Relaxed surfaces of WSbNa5Se8 (Pnc2)

Miller indices refer to the conventional cell with roughly a = 10.2 Å, b = 10.2 Å, c = 7.8 Å. A slab's termination, or an adsorbate's site, needn't be the most stable one. Unless it was free, the lattice is the bulk crystal's, which may come from another functional.

A (001) slab (20 Na, 4 Sb, 32 Se and 4 W atoms), relaxed in r2SCAN+rVV10 with the first 22 atoms held:
60
Lattice="10.2954 0 0 0 10.3314 0 0 0 29.137" pbc="T T F"
Na 2.47 2.488 12.229
Na 7.826 7.843 12.229
Sb 0 5.166 12.64
W 5.148 0 12.656
Na 5.148 5.166 12.678
Na 7.815 2.545 13.131
Na 2.48 7.786 13.131
Se 3.266 0.199 13.999
Se 7.03 10.132 13.999
Se 2.016 4.921 14.083
Se 8.28 5.41 14.083
Se 5.369 3.128 15.054
Se 4.926 7.204 15.054
Se 10.089 1.907 15.155
Se 0.206 8.424 15.155
Na 2.678 2.488 16.051
Na 7.617 7.843 16.051
W 0 0 16.478
Na 0 5.166 16.5
Sb 5.148 5.166 16.462
Na 7.628 2.545 16.954
Na 2.668 7.786 16.954
Se 5.455 3.094 7.307
Se 4.84 7.237 7.307
Se 10.218 1.921 7.523
Se 0.078 8.411 7.523
Na 2.924 2.29 8.479
Na 7.371 8.041 8.479
Sb 5.148 5.166 8.594
W 0 0 8.829
Na 0 5.166 9.132
Na 7.617 2.572 9.201
Na 2.678 7.759 9.201
Se 3.113 4.877 10.066
Se 7.183 5.455 10.066
Se 1.891 0.093 10.189
Se 8.404 10.238 10.189
Se 5.345 1.913 11.335
Se 10.062 3.109 11.267
Se 0.234 7.222 11.267
Se 4.95 8.418 11.335
Se 1.886 0.199 17.823
Se 8.409 10.133 17.823
Se 3.124 4.915 17.884
Se 7.172 5.417 17.884
Se 10.159 3.115 18.919
Se 0.137 7.216 18.919
Se 5.368 1.927 19.248
Se 4.927 8.405 19.248
Na 2.488 2.504 20.023
Na 7.808 7.827 20.023
Na 5.148 5.166 20.06
Sb 0 5.166 20.347
W 5.148 0 20.573
Na 7.956 2.422 20.757
Na 2.339 7.909 20.757
Se 2.094 5.049 21.685
Se 8.201 5.282 21.685
Se 3.275 0.223 21.906
Se 7.021 10.108 21.906

A (010) slab (20 Na, 4 Sb, 32 Se and 4 W atoms), relaxed in r2SCAN+rVV10 with the first 36 atoms held:
60
Lattice="7.6442 0 0 0 10.3314 0 0 0 35.2231" pbc="T T F"
Se 5.239 5.41 11.906
Na 4.288 2.545 12.37
Na 3.385 7.843 12.36
Na 0.465 2.545 12.558
Na 7.208 7.843 12.568
Se 1.417 5.41 13.022
Se 5.155 10.132 13.156
Se 2.489 1.907 14.831
Se 6.21 3.128 14.816
W 3.812 0 15.038
Na 3.834 5.166 15.038
Sb 7.619 5.166 15.038
Se 2.489 8.424 15.244
Se 6.21 7.204 15.259
Se 5.155 0.199 16.92
Se 1.417 4.921 17.053
Na 7.208 2.488 17.507
Na 0.465 7.786 17.518
Na 3.385 2.488 17.716
Na 4.288 7.786 17.705
Se 5.239 4.921 18.17
Se 1.333 0.199 18.304
Se 2.388 7.204 19.964
Se 6.311 8.424 19.979
W 7.634 0 20.185
Na 0.012 5.166 20.185
Sb 3.796 5.166 20.185
Se 6.311 1.907 20.392
Se 2.388 3.128 20.407
Se 1.333 10.132 22.067
Se 5.239 5.41 22.201
Na 4.288 2.545 22.665
Na 3.385 7.843 22.655
Na 0.465 2.545 22.853
Na 7.208 7.843 22.863
Se 1.417 5.41 23.317
Se 5.032 5.094 7.852
Na 3.896 7.991 7.923
Se 1.609 0.078 7.953
Na 4.102 2.172 8.138
Se 6.341 8.533 9.545
W 0.133 0.01 9.752
Na 7.476 5.018 9.799
Se 2.073 7.018 9.807
Se 6.489 1.962 9.9
Sb 3.707 5.163 9.951
Se 2.412 3.057 10.186
Se 1.319 10.13 11.736
Se 5.142 10.13 23.487
Se 6.234 3.057 25.037
Se 2.666 1.962 25.323
Sb 7.529 5.163 25.272
Na 3.654 5.018 25.424
Se 5.895 7.018 25.416
W 3.955 0.01 25.471
Se 2.519 8.533 25.678
Na 0.28 2.172 27.085
Se 5.431 0.078 27.27
Na 0.074 7.991 27.3
Se 1.21 5.094 27.371

A (001) slab (20 Na, 4 Sb, 32 Se and 4 W atoms), relaxed in r2SCAN+rVV10 with the first 26 atoms held:
60
Lattice="10.2954 0 0 0 10.3314 0 0 0 30.1085" pbc="T T F"
Na 2.47 2.488 12.229
Na 7.826 7.843 12.229
Sb 0 5.166 12.64
W 5.148 0 12.656
Na 5.148 5.166 12.678
Na 7.815 2.545 13.131
Na 2.48 7.786 13.131
Se 3.266 0.199 13.999
Se 7.03 10.132 13.999
Se 2.016 4.921 14.083
Se 8.28 5.41 14.083
Se 5.369 3.128 15.054
Se 4.926 7.204 15.054
Se 10.089 1.907 15.155
Se 0.206 8.424 15.155
Na 2.678 2.488 16.051
Na 7.617 7.843 16.051
W 0 0 16.478
Na 0 5.166 16.5
Sb 5.148 5.166 16.462
Na 7.628 2.545 16.954
Na 2.668 7.786 16.954
Se 1.882 0.199 17.821
Se 8.414 10.132 17.821
Se 3.132 4.921 17.905
Se 7.163 5.41 17.905
Se 4.678 7.167 7.323
Se 9.835 1.758 7.421
Se 10.061 8.259 7.539
Sb 5.09 4.969 8.445
Na 6.999 8.067 8.624
Na 2.008 2.633 8.784
W 10.07 10.215 8.788
Na 9.842 5.571 9.182
Na 2.618 7.634 9.226
Na 7.662 2.651 9.469
Se 1.745 0.034 10.028
Se 3.116 4.864 10.12
Se 7.059 5.473 10.093
Se 8.281 10.185 10.27
Se 10.068 3.129 11.215
Se 5.328 1.916 11.327
Se 4.922 8.426 11.337
Se 0.249 7.288 11.362
Se 0.206 7.229 18.925
Se 10.106 3.131 19.03
Se 5.344 1.718 19.138
Se 4.802 8.257 19.193
Na 7.732 7.814 19.811
Na 2.53 2.476 20.014
Na 5.038 5.159 20.136
Sb 0.126 5.199 20.382
W 5.056 10.187 20.511
Na 8.001 1.916 20.608
Na 2.363 7.863 20.84
Se 2.224 5.013 21.685
Se 3.19 0.173 21.842
Se 6.903 9.869 21.866
Se 6.882 4.099 22.042
Se 8.44 5.813 21.974

A (111) slab (20 Na, 4 Sb, 32 Se and 4 W atoms), relaxed in r2SCAN+rVV10 with the first 14 atoms held:
60
Lattice="12.823 0 0 -4.557 12.0169 0 0 0 25.3732" pbc="T T F"
Se 4.425 7.56 11.823
Se 0.35 1.666 11.926
Se -1.986 7.218 12.027
Se 6.761 1.245 12.176
Na -0.292 4.766 12.382
Na 3.674 10.549 12.372
Na 3.702 1.833 12.687
Na 10.113 1.833 12.687
Na 5.573 5.084 13.028
Na -3.267 10.97 12.971
Se 8.519 4.492 13.173
Se -0.219 10.434 13.316
Se 2.463 4.627 13.399
Se 6.524 10.56 13.528
Se 0.107 1.174 7.843
Na 9.911 1.77 7.997
Se 4.403 7.127 8.034
Na 1.487 7.897 8.004
Na -2.591 10.798 8.008
Se 6.95 1.837 8.131
Se -1.536 7.739 8.251
Na 1.976 2.889 9.557
Se 7.983 6.518 9.671
Se 10.854 4.159 9.764
Na 5.982 9.043 9.81
Se 2.208 10.005 9.833
Sb 6.066 0.38 9.917
W 10.256 6.408 9.911
Se 3.561 0.323 9.955
Sb 12.359 0.23 10.077
Se 1.462 5.887 10.068
W 3.769 6.188 10.059
Se 5.341 11.992 10.204
Se 4.743 4.091 10.309
Se 8.742 9.962 10.31
Na 7.74 3.578 10.389
Na -0.58 9.39 10.626
Na 9.969 6.467 14.704
Se -1.05 3.509 14.94
Na 6.17 0.246 14.993
Se 6.052 7.148 15.169
Se 3.228 9.617 15.169
Se 2.052 0.991 15.324
Sb 1.411 3.39 15.269
W 5.533 9.415 15.301
Sb 7.985 3.485 15.408
W -0.811 9.494 15.381
Se 8.884 1.19 15.544
Se 5.506 3.246 15.475
Se 0.016 7.328 15.528
Na 3.041 6.616 15.564
Se -3.132 9.363 15.554
Na 11.837 0.59 15.686
Se 0.031 10.789 17.103
Se 8.909 5.062 17.161
Na -0.927 5.039 17.341
Na 7.832 7.751 17.315
Se 6.271 10.259 17.336
Na 3.795 1.92 17.415
Se 1.988 4.387 17.476

A (110) slab (20 Na, 4 Sb, 32 Se and 4 W atoms), relaxed in r2SCAN+rVV10 with the first 22 atoms held:
60
Lattice="7.6442 0 0 0 14.5854 0 0 0 28.9546" pbc="T T F"
Na 7.208 3.704 12.516
Na 3.385 11.13 12.65
W 7.634 0.051 12.657
Na 3.385 3.557 12.664
Na 3.834 7.344 12.657
Sb 7.619 7.344 12.657
Na 7.208 10.983 12.797
Se 1.333 13.167 13.849
Se 1.417 5.748 13.912
Se 6.311 1.256 14.149
Se 6.21 8.631 14.252
Se 5.239 4.959 14.703
Se 5.155 12.19 14.829
Se 2.388 2.11 15.021
Se 2.489 9.506 15.103
Na 4.288 0.103 16.21
Na 0.012 3.71 16.303
Sb 3.796 3.71 16.303
Na 0.465 7.449 16.263
W 3.812 11.003 16.303
Na 0.465 14.556 16.343
Na 4.288 7.317 16.396
Se 5.001 4.864 7.405
Se 2.42 9.285 7.607
Se 5.175 12.456 7.574
Se 2.364 2.208 7.747
W 3.734 3.682 8.899
Sb 3.709 10.98 8.899
Na 4.251 7.344 9.004
Na 7.467 11.083 8.963
Na 7.514 1.005 9.106
Na 0.682 7.332 9.183
Na 3.802 0.001 9.329
Se 2.466 5.164 10.194
Se 2.121 12.415 10.189
Se 5.152 2.461 10.336
Se 5.193 9.73 10.512
Se 6.249 6.059 11.019
Se 6.277 13.475 11.177
Se 1.369 1.526 11.49
Se 1.421 8.974 11.461
Se 2.373 5.336 17.531
Se 2.478 12.498 17.497
Se 5.177 9.821 17.761
Se 5.195 2.455 17.938
Se 6.342 6.159 18.4
Se 6.238 13.34 18.465
Se 1.457 1.65 18.837
Se 1.575 8.631 18.904
Na 7.494 10.955 19.539
Na 3.863 0.118 19.913
Na 3.144 3.995 19.899
Na 3.361 10.855 19.859
Na 7.12 3.624 19.988
W 7.628 7.302 19.999
Sb 0.012 0.023 20.101
Se 1.521 12.967 21.215
Se 6.264 8.653 21.254
Se 1.032 5.751 21.374
Se 6.133 1.284 21.566
